Relaxed point defects in Ba4CN4 (Pnma)

Each is one defect in a periodic cell, named by the atoms that it adds and removes. Nearby atoms may have rearranged, and its site needn't be the most stable one. Unless it was free, the lattice is the bulk crystal's, which may come from another functional.

One interstitial H atom (Ba32C8HN32), relaxed in r2SCAN with the lattice free:
73
Lattice="0 -8.0121 0.0001 -13.2427 0 -0.2728 -0.3253 12.0181 -15.1625" pbc="T T T"
Ba -1.678 5.007 -14.935
Ba -2.128 9.013 -14.679
N -10.314 5.007 -14.222
N -10.293 9.013 -14.217
C -9.106 5.007 -13.972
C -9.084 9.013 -13.99
Ba -5.768 2.929 -13.87
Ba -5.768 7.084 -13.87
N -7.869 9.013 -13.759
N -7.895 5.007 -13.721
H -3.893 5.007 -13.43
N -0.868 3.011 -13.16
N -0.868 7.003 -13.16
N -4.318 9.013 -12.759
Ba -12.628 5.007 -12.469
N -4.432 5.007 -12.547
Ba -12.628 9.013 -12.512
Ba -9.356 3.005 -11.649
Ba -9.356 7.008 -11.649
Ba -2.741 2.98 -11.466
Ba -2.741 7.033 -11.466
Ba -5.854 1.001 -10.405
Ba -5.892 5.007 -10.371
N -10.805 1.001 -10.234
N -10.798 5.007 -10.212
N -7.505 3 -9.923
N -7.505 7.014 -9.923
N -1.088 1.001 -9.646
N -1.082 5.007 -9.615
C -2.242 1.001 -9.2
Ba -12.18 2.997 -9.161
C -2.245 5.007 -9.193
Ba -12.18 7.016 -9.161
N -3.394 1.001 -8.762
N -3.401 5.007 -8.765
Ba -8.793 1.001 -8.469
Ba -8.824 5.007 -8.454
Ba -4.854 -1.001 -6.969
Ba -4.854 3.003 -6.969
N -10.245 -0.983 -6.676
N -10.245 2.984 -6.676
Ba -1.477 -3.005 -6.313
C -11.41 -0.98 -6.269
Ba -1.481 1.001 -6.315
C -11.41 2.981 -6.269
N -12.576 -0.981 -5.862
N -12.576 2.983 -5.862
N -6.142 -3.005 -5.479
N -6.12 1.001 -5.495
N -2.844 -1.005 -5.244
N -2.844 3.007 -5.244
Ba -7.77 -0.989 -5.058
Ba -7.77 2.991 -5.058
Ba -10.782 -3.005 -4.054
Ba -10.813 1.001 -3.963
Ba -4.268 -3.005 -3.792
Ba -4.239 1.001 -3.791
Ba -0.906 -4.986 -3.029
Ba -0.906 -1.024 -3.029
N -9.276 -5.029 -2.724
N -9.276 -0.981 -2.724
N -12.68 -3.005 -2.358
N -12.772 1.001 -2.145
N -5.586 -4.986 -1.691
Ba -7.822 -3.005 -1.661
N -5.586 -1.025 -1.691
Ba -7.811 1.001 -1.613
C -4.377 -5.031 -1.436
C -4.377 -0.979 -1.436
N -3.174 -5.076 -1.167
N -3.174 -0.934 -1.167
Ba -11.289 -4.971 -0.84
Ba -11.289 -1.04 -0.84

One interstitial He atom (Ba48C12HeN48), relaxed in r2SCAN with the lattice free:
109
Lattice="0 -12.0174 0 -13.1189 -24.0347 -0.012 -0.0138 -24.0347 -15.1012" pbc="T T T"
He -8.206 -49.071 -14.571
Ba -1.792 -35.051 -14.619
Ba -1.798 -31.045 -14.619
Ba -1.792 -27.039 -14.619
Ba -5.266 -41.065 -13.873
Ba -5.253 -37.054 -13.856
Ba -5.266 -33.042 -13.873
N -9.798 -51.149 -13.834
N -9.798 -46.993 -13.834
N -9.817 -43.062 -13.83
C -8.618 -46.962 -13.479
C -8.629 -43.062 -13.499
C -8.618 -39.163 -13.479
N -7.437 -43.062 -13.17
N -7.434 -39.161 -13.128
N -7.434 -34.946 -13.128
N -0.533 -33.042 -13.086
N -0.533 -29.048 -13.086
N -0.513 -25.036 -13.084
N -3.875 -39.048 -12.828
N -3.875 -35.059 -12.828
N -3.877 -31.045 -12.821
Ba -12.221 -51.083 -12.152
Ba -12.221 -47.059 -12.152
Ba -12.235 -43.062 -12.143
Ba -2.488 -33.047 -11.432
Ba -2.488 -29.042 -11.432
Ba -2.473 -25.036 -11.428
Ba -9.048 -37.054 -11.263
Ba -9.048 -45.043 -11.21
Ba -9.048 -41.082 -11.21
Ba -5.676 -39.064 -10.528
Ba -5.676 -35.043 -10.528
Ba -5.67 -31.045 -10.513
N -10.453 -43.062 -9.811
N -10.439 -39.052 -9.846
N -10.439 -35.055 -9.846
N -7.103 -37.054 -9.615
N -7.091 -33.04 -9.555
N -7.091 -29.05 -9.555
N -0.878 -27.041 -9.498
N -0.878 -23.031 -9.498
N -0.877 -19.027 -9.497
C -2.07 -27.04 -9.167
C -2.07 -23.032 -9.167
C -2.068 -19.027 -9.164
Ba -11.838 -45.067 -8.793
Ba -11.838 -41.058 -8.793
Ba -11.83 -37.054 -8.806
N -3.255 -31.045 -8.831
N -3.257 -27.039 -8.835
N -3.257 -23.034 -8.835
Ba -8.367 -39.048 -8.06
Ba -8.367 -35.059 -8.06
Ba -8.359 -31.045 -8.022
Ba -4.773 -29.038 -7.069
Ba -4.764 -25.036 -7.062
Ba -4.773 -21.034 -7.069
N -9.883 -37.054 -6.296
N -9.874 -33.057 -6.281
N -9.874 -29.033 -6.281
Ba -1.302 -23.033 -6.323
Ba -1.301 -19.027 -6.318
Ba -1.302 -15.022 -6.323
C -11.063 -41.053 -5.953
C -11.069 -37.054 -5.957
C -11.063 -33.054 -5.953
N -12.255 -41.056 -5.627
N -12.258 -37.054 -5.617
N -12.255 -33.052 -5.627
N -6.036 -31.045 -5.538
N -6.026 -27.042 -5.529
N -6.026 -23.031 -5.529
N -2.691 -25.036 -5.285
N -2.683 -21.031 -5.273
N -2.683 -17.024 -5.273
Ba -7.458 -29.043 -4.603
Ba -7.464 -25.036 -4.609
Ba -7.458 -21.029 -4.603
Ba -4.079 -23.035 -3.877
Ba -4.081 -19.027 -3.883
Ba -4.079 -15.02 -3.877
Ba -10.634 -35.054 -3.693
Ba -10.639 -31.045 -3.698
Ba -10.634 -27.036 -3.693
Ba -0.891 -17.018 -2.975
Ba -0.889 -13.019 -2.975
Ba -0.891 -9.019 -2.975
N -9.241 -29.049 -2.301
N -9.233 -25.036 -2.331
N -9.241 -21.023 -2.301
N -12.583 -35.063 -2.023
N -12.601 -31.045 -2.049
N -12.583 -27.026 -2.023
N -5.683 -25.036 -1.922
N -5.685 -21.028 -1.945
N -5.685 -17.027 -1.945
C -4.493 -21.03 -1.617
C -4.493 -17.025 -1.617
C -4.489 -13.019 -1.601
Ba -7.842 -27.068 -1.272
Ba -7.842 -23.005 -1.272
N -3.305 -17.024 -1.287
N -3.299 -13.019 -1.277
N -3.305 -9.014 -1.287
Ba -7.856 -19.027 -1.246
Ba -11.32 -33.043 -0.505
Ba -11.32 -29.047 -0.505
Ba -11.316 -25.036 -0.512

One interstitial Ag atom (AgBa48C12N48), relaxed in r2SCAN with the lattice free:
109
Lattice="-0.0636 -11.9857 -0.1046 -13.466 -24.0406 -0.2794 -0.2117 -24.1026 -15.4414" pbc="T T T"
Ba -2.291 -35.078 -14.827
Ba -2.282 -31.074 -14.783
Ba -2.234 -27.098 -14.752
N -10.176 -51.132 -14.651
N -10.533 -47.199 -14.487
N -10.488 -43.218 -14.486
C -9.318 -47.19 -14.27
C -9.27 -43.161 -14.305
Ba -5.743 -41.098 -14.267
Ba -5.697 -37.094 -14.191
N -8.053 -43.085 -14.101
C -8.982 -39.099 -14.055
N -8.104 -47.176 -14.041
Ba -5.878 -33.138 -13.945
N -7.848 -39.066 -13.564
N -1.069 -33.104 -13.407
N -0.942 -25.067 -13.292
N -4.295 -39.111 -13.19
N -0.912 -29.09 -13.216
Ba -12.713 -51.1 -13.135
N -4.371 -31.045 -12.963
N -4.42 -35.157 -12.878
Ba -12.889 -47.123 -12.781
Ba -12.854 -43.2 -12.793
Ba -9.621 -41.258 -12.019
Ba -9.529 -45.196 -11.935
Ba -9.493 -37.111 -11.747
Ba -2.891 -33.067 -11.645
Ba -2.878 -29.027 -11.59
Ba -2.818 -25.14 -11.552
Ba -6.243 -39.232 -10.951
N -11.236 -39.101 -10.699
Ba -5.964 -31.121 -10.65
N -10.996 -43.155 -10.488
Ba -5.919 -35.233 -10.525
N -10.85 -35.14 -10.382
N -7.457 -33.227 -10.233
N -7.744 -29.22 -10.165
N -1.016 -23.051 -9.859
N -7.759 -37.352 -9.787
N -1.111 -19.216 -9.695
Ba -12.652 -41.152 -9.64
Ba -12.503 -37.102 -9.451
Ba -12.333 -45.119 -9.394
C -2.145 -22.981 -9.365
C -2.269 -19.097 -9.283
N -3.791 -27.015 -9.242
C -2.563 -27.026 -9.121
N -1.328 -27.024 -9.057
N -3.49 -30.954 -8.98
N -3.287 -22.882 -8.91
Ba -9.443 -39.404 -8.803
Ba -8.881 -31.186 -8.678
Ba -8.926 -35.176 -8.551
Ag -6.831 -26.103 -7.844
Ba -4.749 -28.934 -7.23
Ba -4.332 -24.717 -6.997
Ba -4.808 -20.925 -7.04
N -10.311 -33.141 -6.838
C -11.255 -41.168 -6.728
N -12.482 -41.038 -6.746
N -10.013 -37.15 -6.667
C -11.238 -37.027 -6.618
N -9.966 -29.305 -6.573
N -12.466 -36.912 -6.533
C -11.467 -33.046 -6.422
Ba -1.264 -22.898 -6.374
Ba -1.357 -18.962 -6.424
Ba -1.045 -14.995 -6.11
N -12.627 -32.963 -6.003
N -5.948 -26.794 -5.99
N -6.167 -30.932 -5.639
N -6.015 -22.903 -5.53
N -2.757 -20.964 -5.361
Ba -7.816 -32.958 -5.199
N -2.687 -16.983 -5.219
Ba -7.628 -28.916 -5.039
N -2.497 -12.925 -5.035
Ba -7.55 -24.907 -4.895
Ba -10.938 -35.088 -4.231
Ba -10.897 -31.02 -4.183
Ba -10.865 -27.051 -4.187
Ba -4.177 -18.977 -3.87
Ba -4.163 -14.958 -3.949
Ba -4.167 -22.838 -3.798
Ba -0.855 -8.949 -2.984
N -9.466 -28.995 -2.781
N -9.336 -21.033 -2.769
Ba -1.069 -17.002 -2.814
N -9.499 -25.049 -2.678
Ba -1.051 -12.956 -2.738
N -12.858 -27.071 -2.574
N -12.822 -35.012 -2.536
N -12.79 -30.995 -2.466
N -5.928 -25.047 -2.247
N -5.856 -16.927 -2.184
Ba -7.934 -19.027 -1.656
C -4.719 -16.931 -1.7
C -4.732 -13.014 -1.65
Ba -8.121 -27.012 -1.602
Ba -8.014 -23.017 -1.619
N -5.729 -21.04 -1.549
C -4.501 -20.956 -1.451
N -3.206 -8.905 -1.293
N -3.578 -16.941 -1.228
N -3.598 -12.955 -1.166
Ba -11.567 -33.041 -1.025
Ba -11.513 -29.033 -1.032
Ba -11.527 -25.045 -0.98

One interstitial Co atom (Ba48C12CoN48, net moment 1 μB), relaxed in r2SCAN with the lattice free:
109
Lattice="-0.069 -12.012 0.0978 -13.3702 -24.1003 0.2759 -0.0356 -23.8982 -14.9128" pbc="T T T"
Co -13.393 -49.861 -14.402
Ba -1.981 -35.017 -14.398
Ba -1.864 -31.056 -14.272
Ba -2.247 -27.369 -14.313
Ba -5.411 -36.981 -13.553
Ba -5.366 -32.978 -13.568
Ba -5.504 -41.059 -13.469
N -9.902 -50.998 -13.374
N -10.029 -42.915 -13.422
N -9.96 -46.735 -13.309
C -8.756 -46.881 -13.09
C -8.83 -42.981 -13.146
C -8.657 -39.008 -13.104
N -0.595 -25.07 -13.105
N -7.623 -43.033 -12.876
N -7.483 -35.002 -12.947
N -0.633 -33.054 -12.8
N -7.483 -39.015 -12.719
N -0.647 -29.087 -12.676
N -3.978 -30.948 -12.574
N -3.956 -35.007 -12.535
N -4.078 -38.95 -12.365
Ba -12.484 -51.179 -11.764
Ba -12.462 -47.093 -11.819
Ba -12.45 -43.115 -11.715
Ba -2.516 -25.028 -11.267
Ba -2.568 -33.051 -11.131
Ba -2.591 -29.047 -11.038
Ba -9.237 -41.01 -10.868
Ba -9.231 -36.981 -10.947
Ba -9.278 -44.977 -10.824
Ba -5.849 -38.995 -10.153
Ba -5.816 -35.016 -10.21
Ba -5.784 -31.029 -10.209
N -10.662 -34.966 -9.621
N -10.69 -42.998 -9.461
N -10.631 -39.009 -9.543
N -7.299 -36.961 -9.266
N -7.213 -33.019 -9.278
N -7.197 -29.053 -9.328
N -0.922 -22.979 -9.347
N -0.888 -18.982 -9.303
N -0.938 -26.888 -9.248
C -2.107 -23.019 -8.995
C -2.078 -19.02 -8.973
C -2.126 -26.932 -8.904
N -3.293 -23.05 -8.657
N -3.339 -31.052 -8.559
N -3.317 -26.991 -8.586
Ba -12.039 -37.013 -8.509
Ba -12.097 -45.028 -8.404
Ba -12.078 -41.006 -8.444
Ba -8.522 -34.999 -7.754
Ba -8.499 -30.977 -7.75
Ba -8.563 -38.992 -7.732
Ba -4.81 -21.005 -6.885
Ba -4.848 -28.995 -6.796
Ba -4.819 -25.001 -6.829
Ba -1.338 -22.997 -6.119
Ba -1.291 -18.966 -6.13
Ba -1.234 -14.939 -6.093
N -9.988 -37.023 -6.013
N -10.053 -32.935 -6.009
N -9.929 -28.882 -6.015
C -11.187 -37.045 -5.721
C -11.244 -32.957 -5.687
C -11.198 -40.974 -5.641
N -12.393 -37.049 -5.453
N -12.403 -41.063 -5.374
N -12.435 -32.999 -5.362
N -6.185 -30.968 -5.316
N -6.054 -27.032 -5.327
N -6.147 -22.918 -5.333
N -2.712 -20.999 -5.074
N -2.795 -24.935 -5.043
N -2.654 -17.061 -4.965
Ba -7.554 -25.02 -4.401
Ba -7.625 -32.951 -4.345
Ba -7.567 -28.952 -4.333
Ba -4.175 -22.993 -3.681
Ba -4.147 -19.019 -3.717
Ba -4.071 -14.98 -3.726
Ba -10.822 -34.96 -3.538
Ba -10.893 -30.911 -3.438
Ba -11.01 -26.948 -3.338
Ba -0.908 -8.896 -2.93
Ba -1.057 -16.876 -2.69
Ba -0.954 -12.855 -2.662
N -9.361 -25.059 -2.251
N -9.362 -21.022 -2.075
N -9.565 -28.955 -2.028
N -12.721 -34.931 -1.878
N -12.825 -30.917 -1.778
N -5.926 -24.987 -1.822
N -5.938 -16.983 -1.816
N -5.814 -20.953 -1.662
C -4.751 -17.073 -1.493
C -4.687 -13.011 -1.527
C -4.607 -21.009 -1.393
N -3.562 -17.183 -1.182
N -3.339 -9.064 -1.214
Ba -7.915 -22.929 -1.119
Ba -8.053 -18.985 -1.086
N -3.517 -13.061 -1.139
Ba -8.089 -27.031 -1.035
N -12.767 -26.731 -1.006
Ba -11.578 -32.944 -0.308
Ba -11.056 -24.612 -0.331
Ba -11.511 -28.966 -0.106

One interstitial Fe atom (Ba48C12FeN48, net moment 3 μB), relaxed in r2SCAN with the lattice free:
109
Lattice="-0.0691 -12.0025 -0.0944 -13.3811 -24.0807 -0.2382 -0.2074 -24.1269 -15.2328" pbc="T T T"
Ba -2.077 -35.139 -14.838
Ba -2.064 -31.121 -14.833
Ba -2.042 -27.126 -14.765
N -10.217 -51.198 -14.2
Ba -5.608 -41.141 -14.16
N -10.226 -47.291 -14.109
N -10.219 -43.282 -14.11
Ba -5.575 -37.166 -14.102
Ba -5.597 -33.169 -14.065
C -9.038 -47.274 -13.777
C -9.021 -43.266 -13.819
C -8.968 -39.157 -13.745
N -7.823 -43.23 -13.516
N -7.784 -39.134 -13.387
N -7.78 -35.246 -13.341
N -0.785 -33.171 -13.332
N -0.749 -29.188 -13.267
N -0.777 -25.098 -13.239
N -4.181 -39.157 -13.079
N -4.23 -35.133 -12.972
N -4.184 -31.13 -13.044
Ba -12.712 -51.207 -12.552
Ba -12.699 -47.237 -12.483
Ba -12.682 -43.264 -12.482
Ba -9.485 -41.289 -11.661
Ba -2.78 -33.117 -11.674
Ba -2.732 -29.132 -11.621
Ba -2.733 -25.127 -11.559
Ba -9.415 -45.28 -11.549
Ba -9.351 -37.254 -11.371
Ba -5.954 -31.235 -10.778
Ba -5.976 -35.274 -10.666
Ba -5.987 -27.311 -10.647
N -10.91 -39.167 -10.25
N -10.854 -43.2 -10.132
N -10.719 -35.251 -10.055
N -7.483 -29.316 -9.929
N -7.354 -33.287 -9.819
N -1.005 -27.161 -9.711
N -0.956 -23.113 -9.609
N -1.032 -19.174 -9.565
N -7.431 -37.378 -9.438
C -2.197 -27.129 -9.383
C -2.157 -23.013 -9.342
C -2.236 -19.123 -9.284
Ba -12.33 -41.294 -9.156
Ba -12.197 -45.205 -9.125
Ba -12.236 -37.172 -9.057
N -3.502 -31.06 -9.095
N -3.388 -27.09 -9.07
N -3.36 -22.893 -9.103
Ba -9.218 -39.582 -8.387
Ba -8.625 -31.252 -8.323
Ba -8.732 -35.241 -8.167
Fe -6.799 -26.115 -7.736
Ba -4.934 -28.992 -7.399
Ba -4.448 -24.651 -7.18
Ba -4.972 -20.978 -7.149
N -10.278 -37.144 -6.497
N -10.164 -33.173 -6.472
N -10.237 -29.338 -6.369
Ba -1.337 -22.939 -6.41
Ba -1.47 -19.028 -6.442
Ba -1.362 -15.059 -6.415
C -11.51 -41.22 -6.224
C -11.47 -37.105 -6.184
C -11.361 -33.107 -6.189
N -6.235 -26.855 -6.128
N -12.711 -41.12 -5.958
N -12.662 -37.072 -5.855
N -12.566 -33.057 -5.907
N -6.313 -30.946 -5.748
N -6.114 -22.915 -5.543
N -2.812 -21.034 -5.435
N -2.878 -16.98 -5.417
N -2.688 -13.064 -5.222
Ba -7.69 -28.959 -4.901
Ba -7.611 -24.92 -4.825
Ba -7.643 -20.996 -4.694
Ba -4.246 -14.977 -4.101
Ba -4.251 -18.953 -4.017
Ba -10.935 -35.102 -3.946
Ba -10.886 -31.116 -3.893
Ba -10.865 -27.104 -3.913
Ba -4.181 -22.944 -3.905
Ba -0.967 -16.997 -3.084
Ba -0.954 -13.027 -3.014
Ba -0.915 -8.967 -2.99
N -9.436 -29.1 -2.594
N -9.485 -25.077 -2.487
N -9.413 -21.101 -2.429
N -12.917 -35.045 -2.299
N -12.882 -31.062 -2.234
N -12.821 -27.133 -2.233
N -5.882 -25.099 -2.18
N -5.843 -21.004 -2.051
N -5.818 -16.985 -2.131
C -4.628 -16.959 -1.79
C -4.645 -20.967 -1.748
C -4.629 -13.074 -1.728
Ba -8.092 -27.067 -1.465
N -3.441 -16.943 -1.458
Ba -8.058 -23.092 -1.406
Ba -8.001 -19.062 -1.407
N -3.449 -13.035 -1.367
N -3.378 -8.949 -1.362
Ba -11.603 -33.112 -0.734
Ba -11.59 -29.095 -0.729
Ba -11.556 -25.104 -0.707

One interstitial Na atom (Ba48C12N48Na), relaxed in r2SCAN with the lattice free:
109
Lattice="-0.0231 -11.9714 -0.0286 -13.3538 -23.9672 -0.1679 -0.1828 -23.9777 -15.3474" pbc="T T T"
Ba -2.201 -34.922 -14.652
Ba -2.158 -26.944 -14.658
Ba -2.194 -30.926 -14.636
N -10.065 -50.911 -14.418
N -10.385 -46.93 -14.291
N -10.375 -42.954 -14.287
C -9.171 -46.94 -14.077
C -9.159 -42.918 -14.085
Ba -5.608 -40.944 -14.1
Ba -5.595 -36.897 -14.077
N -7.944 -42.874 -13.863
C -8.899 -38.926 -13.931
N -7.957 -46.954 -13.845
Ba -5.803 -32.942 -13.764
N -7.747 -38.916 -13.484
N -0.998 -32.931 -13.238
N -4.188 -38.924 -13.064
N -0.88 -28.947 -13.104
N -0.879 -24.927 -13.133
Ba -12.558 -50.9 -12.893
N -4.309 -35.001 -12.756
N -4.301 -30.865 -12.767
Ba -12.74 -46.885 -12.575
Ba -12.73 -42.974 -12.573
Ba -9.384 -44.933 -11.713
Ba -9.493 -41.022 -11.743
Ba -9.442 -36.866 -11.676
Ba -2.817 -32.923 -11.477
Ba -2.813 -28.867 -11.46
Ba -2.792 -25.006 -11.455
Ba -6.218 -38.962 -11.016
N -11.163 -38.928 -10.499
Ba -5.843 -35.032 -10.409
Ba -5.864 -30.862 -10.434
N -10.838 -42.923 -10.26
N -10.785 -34.964 -10.23
N -7.365 -32.955 -10.103
N -7.688 -40.833 -9.929
N -7.619 -37.085 -9.812
N -1.011 -22.867 -9.74
N -1.037 -19.07 -9.688
Ba -12.512 -40.957 -9.405
Ba -12.461 -36.899 -9.353
Ba -12.174 -44.919 -9.167
C -2.143 -22.886 -9.248
C -2.179 -18.998 -9.227
N -4.067 -26.867 -9.022
C -2.833 -26.901 -8.934
N -1.598 -26.933 -8.892
N -3.351 -30.903 -8.813
N -3.285 -22.889 -8.783
Ba -9.316 -38.989 -8.624
Ba -8.783 -34.985 -8.461
Ba -8.788 -30.926 -8.483
Na -6.369 -26.638 -8.045
Ba -4.508 -29.003 -6.916
Ba -4.705 -20.909 -6.936
Ba -4.382 -24.726 -6.829
N -10.155 -32.945 -6.698
C -11.065 -40.957 -6.524
N -12.299 -40.921 -6.535
N -12.275 -36.868 -6.471
C -11.04 -36.886 -6.496
N -9.807 -36.912 -6.482
N -9.81 -29.014 -6.448
C -11.311 -32.92 -6.27
Ba -1.203 -22.871 -6.293
Ba -1.234 -18.946 -6.312
Ba -1.009 -14.941 -6.07
N -12.469 -32.897 -5.84
N -5.805 -26.874 -5.701
N -5.924 -22.886 -5.41
N -5.943 -18.946 -5.417
N -2.658 -20.922 -5.255
N -2.519 -16.99 -5.077
Ba -7.665 -32.9 -5.043
N -2.465 -12.862 -5.029
Ba -7.458 -28.879 -4.847
Ba -7.435 -24.926 -4.814
Ba -10.743 -34.963 -4.067
Ba -10.732 -30.884 -4.053
Ba -10.721 -26.935 -4.066
Ba -4.046 -14.937 -3.796
Ba -4.06 -22.804 -3.684
Ba -4.058 -19 -3.714
Ba -0.779 -8.939 -2.959
N -9.214 -20.943 -2.692
Ba -0.981 -16.966 -2.726
Ba -0.974 -12.905 -2.704
N -9.342 -28.896 -2.602
N -9.346 -24.962 -2.578
N -12.716 -26.941 -2.466
N -12.626 -34.914 -2.367
N -12.617 -30.909 -2.347
N -5.785 -24.965 -2.079
N -5.762 -16.9 -2.065
C -4.622 -16.921 -1.593
C -4.622 -12.955 -1.579
Ba -7.977 -26.926 -1.466
Ba -7.877 -22.932 -1.53
Ba -7.854 -18.95 -1.538
N -5.61 -20.944 -1.373
C -4.377 -20.916 -1.298
N -3.12 -8.923 -1.248
N -3.479 -16.947 -1.126
N -3.481 -12.907 -1.11
Ba -11.403 -32.92 -0.871
Ba -11.384 -28.925 -0.893
Ba -11.386 -24.94 -0.879

One interstitial S atom (Ba48C12N48S), relaxed in r2SCAN with the lattice free:
109
Lattice="0 -12.0998 -0.0001 -13.2041 -24.1996 -0.0017 0.0011 -24.1995 -15.2116" pbc="T T T"
Ba -1.977 -35.316 -14.566
Ba -1.836 -31.259 -14.64
Ba -1.977 -27.201 -14.566
N -9.726 -43.358 -14.106
N -10.113 -51.324 -13.944
N -10.113 -47.493 -13.944
Ba -5.32 -41.369 -13.923
Ba -5.32 -33.248 -13.923
C -8.889 -47.357 -13.848
C -8.889 -39.359 -13.848
N -7.668 -47.223 -13.739
N -7.668 -39.494 -13.739
C -8.583 -43.358 -13.638
Ba -5.611 -37.308 -13.478
N -7.444 -43.358 -13.166
N -0.539 -33.23 -13.111
N -0.539 -29.287 -13.111
N -0.788 -25.209 -13.077
N -3.893 -31.259 -12.83
N -3.949 -39.487 -12.731
N -3.949 -35.13 -12.731
Ba -12.144 -43.358 -12.498
Ba -12.418 -51.388 -12.27
Ba -12.418 -47.428 -12.27
Ba -9.134 -45.424 -11.479
Ba -9.134 -41.292 -11.479
Ba -9.111 -37.308 -11.509
Ba -2.43 -33.174 -11.442
Ba -2.43 -29.343 -11.442
Ba -2.62 -25.209 -11.366
N -6.482 -37.308 -10.999
Ba -5.791 -31.259 -10.579
Ba -5.398 -34.984 -10.405
Ba -5.398 -27.533 -10.405
N -10.655 -43.358 -10.077
N -10.487 -39.305 -10.016
N -10.487 -35.312 -10.016
N -7.303 -33.246 -9.742
N -7.303 -29.272 -9.742
N -0.849 -27.212 -9.643
N -0.849 -23.206 -9.643
S -6.873 -37.308 -9.298
N -1.044 -19.159 -9.186
C -1.979 -27.248 -9.146
C -1.979 -23.169 -9.146
Ba -12.024 -45.334 -9.01
Ba -12.024 -41.383 -9.01
Ba -11.886 -37.308 -8.957
C -2.266 -19.159 -8.99
N -3.481 -31.259 -8.786
N -3.105 -27.278 -8.64
N -3.105 -23.139 -8.64
Ba -8.493 -31.259 -8.273
Ba -8.659 -39.568 -8.17
Ba -8.659 -35.049 -8.17
Ba -4.722 -29.219 -6.888
Ba -4.722 -21.198 -6.888
Ba -4.688 -25.209 -6.844
N -9.98 -37.308 -6.543
N -9.901 -33.193 -6.389
N -9.901 -29.324 -6.389
Ba -1.285 -23.191 -6.24
Ba -1.264 -19.159 -6.193
Ba -1.285 -15.127 -6.24
C -11.11 -41.392 -6.144
C -11.139 -37.308 -6.114
C -11.11 -33.225 -6.144
N -12.318 -41.361 -5.898
N -12.318 -33.256 -5.898
N -12.304 -37.308 -5.707
N -5.943 -31.259 -5.462
N -5.996 -27.205 -5.34
N -5.996 -23.212 -5.34
N -2.666 -21.21 -5.127
N -2.666 -17.108 -5.127
N -2.619 -13.109 -5.122
Ba -7.621 -25.209 -4.845
Ba -7.489 -29.269 -4.646
Ba -7.489 -21.149 -4.646
Ba -10.681 -35.256 -3.847
Ba -10.727 -31.259 -3.798
Ba -10.681 -27.261 -3.847
Ba -4.082 -19.159 -3.755
Ba -4.079 -23.233 -3.686
Ba -4.079 -15.085 -3.686
Ba -0.847 -13.109 -2.928
Ba -0.958 -17.123 -2.839
Ba -0.958 -9.095 -2.839
N -9.225 -25.209 -2.493
N -9.279 -29.28 -2.431
N -9.279 -21.138 -2.431
N -12.546 -35.255 -2.169
N -12.546 -27.262 -2.169
N -12.673 -31.259 -2.121
N -5.71 -21.136 -1.935
N -5.71 -17.182 -1.935
C -4.54 -21.156 -1.542
C -4.54 -17.162 -1.542
Ba -7.784 -27.221 -1.432
Ba -7.784 -23.196 -1.432
N -5.621 -13.109 -1.385
Ba -7.921 -19.159 -1.311
C -4.391 -13.109 -1.279
N -3.157 -13.109 -1.224
N -3.371 -17.139 -1.148
N -3.371 -9.079 -1.148
Ba -11.304 -25.209 -0.681
Ba -11.336 -33.306 -0.639
Ba -11.336 -29.211 -0.639
